Relaxed crystal structures

MgNiAl2 (Cmcm), relaxed in PBE:
{"group": "Cmcm", "cell": {"a": 3.886, "b": 9.135, "c": 7.173}, "sites": [["Mg", "4c", 0, 0.0603, 0.25], ["Ni", "4c", 0, 0.7755, 0.25], ["Al", "8f", 0, 0.3494, 0.0566]]}

Zr2Ni3Si4 (Cmce), relaxed in PBE:
{"group": "Cmce", "cell": {"a": 5.213, "b": 13.794, "c": 6.907}, "sites": [["Zr", "8f", 0, 0.1044, 0.5979], ["Ni", "4a", 0, 0, 0], ["Ni", "8e", 0.25, 0.2273, 0.25], ["Si", "8e", 0.25, 0.0611, 0.25], ["Si", "8f", 0, 0.1824, 0.9767]]}

Sc2Ni3Si4 (Cmce), relaxed in PBE:
{"group": "Cmce", "cell": {"a": 5.206, "b": 13.803, "c": 6.872}, "sites": [["Sc", "8f", 0, 0.105, 0.5975], ["Ni", "4a", 0, 0, 0], ["Ni", "8e", 0.25, 0.2316, 0.25], ["Si", "8e", 0.25, 0.0636, 0.25], ["Si", "8f", 0, 0.1793, 0.9792]]}

LiNiAlSi (F-43m), relaxed in PBE:
{"group": "F-43m", "cell": {"a": 5.779}, "sites": [["Si", "4a", 0, 0, 0], ["Al", "4b", 0.5, 0.5, 0.5], ["Ni", "4c", 0.25, 0.25, 0.25], ["Li", "4d", 0.75, 0.75, 0.75]]}

LiTiNiAl (F-43m), relaxed in PBE:
{"group": "F-43m", "cell": {"a": 5.94}, "sites": [["Ti", "4a", 0, 0, 0], ["Al", "4b", 0.5, 0.5, 0.5], ["Ni", "4c", 0.25, 0.25, 0.25], ["Li", "4d", 0.75, 0.75, 0.75]]}

ScNiBeAl (F-43m), relaxed in PBE:
{"group": "F-43m", "cell": {"a": 6.011}, "sites": [["Sc", "4a", 0, 0, 0], ["Al", "4b", 0.5, 0.5, 0.5], ["Ni", "4c", 0.25, 0.25, 0.25], ["Be", "4d", 0.75, 0.75, 0.75]]}

Li5Ti4Ni5Al6 (I-4m2), relaxed in PBE:
{"group": "I-4m2", "cell": {"a": 4.183, "c": 29.901}, "sites": [["Al", "2a", 0, 0, 0], ["Al", "2b", 0, 0, 0.5], ["Al", "4e", 0, 0, 0.1002], ["Al", "4e", 0, 0, 0.2998], ["Ti", "4e", 0, 0, 0.2001], ["Ti", "4e", 0, 0, 0.3989], ["Ni", "4f", 0, 0.5, 0.0513], ["Ni", "2c", 0, 0.5, 0.25], ["Ni", "4f", 0, 0.5, 0.6502], ["Li", "4f", 0, 0.5, 0.1499], ["Li", "4f", 0, 0.5, 0.5476], ["Li", "2d", 0, 0.5, 0.75]]}

MgNi3B2 (P6222), relaxed in PBE:
{"group": "P6_222", "cell": {"a": 4.888, "c": 8.758}, "sites": [["Mg", "3a", 0, 0, 0], ["Ni", "6f", 0.5, 0, 0.2085], ["Ni", "3d", 0.5, 0, 0.5], ["B", "6i", 0.3883, 0.7766, 0]]}

LiTiNiAl (I-4m2), relaxed in PBE:
{"group": "I-4m2", "cell": {"a": 4.2, "c": 29.952}, "sites": [["Al", "2a", 0, 0, 0], ["Ti", "2b", 0, 0, 0.5], ["Al", "4e", 0, 0, 0.0996], ["Al", "4e", 0, 0, 0.2992], ["Ti", "4e", 0, 0, 0.2001], ["Ti", "4e", 0, 0, 0.3972], ["Ni", "4f", 0, 0.5, 0.0501], ["Ni", "2c", 0, 0.5, 0.25], ["Ni", "4f", 0, 0.5, 0.6503], ["Li", "4f", 0, 0.5, 0.1506], ["Li", "4f", 0, 0.5, 0.5501], ["Li", "2d", 0, 0.5, 0.75]]}

Li5Ti4Ni5Al6 (R3m), relaxed in PBE:
{"group": "R3m", "cell": {"a": 4.187, "c": 51.689}, "sites": [["Al", "3a", 0, 0, 0], ["Ni", "3a", 0, 0, 0.0497], ["Al", "3a", 0, 0, 0.0992], ["Li", "3a", 0, 0, 0.149], ["Ti", "3a", 0, 0, 0.1989], ["Ni", "3a", 0, 0, 0.2487], ["Al", "3a", 0, 0, 0.2985], ["Li", "3a", 0, 0, 0.3482], ["Ti", "3a", 0, 0, 0.3996], ["Ni", "3a", 0, 0, 0.4492], ["Al", "3a", 0, 0, 0.4989], ["Li", "3a", 0, 0, 0.5483], ["Ti", "3a", 0, 0, 0.5975], ["Ni", "3a", 0, 0, 0.6482], ["Al", "3a", 0, 0, 0.6993], ["Li", "3a", 0, 0, 0.7488], ["Ti", "3a", 0, 0, 0.7989], ["Ni", "3a", 0, 0, 0.8489], ["Al", "3a", 0, 0, 0.8989], ["Li", "3a", 0, 0, 0.9506]]}
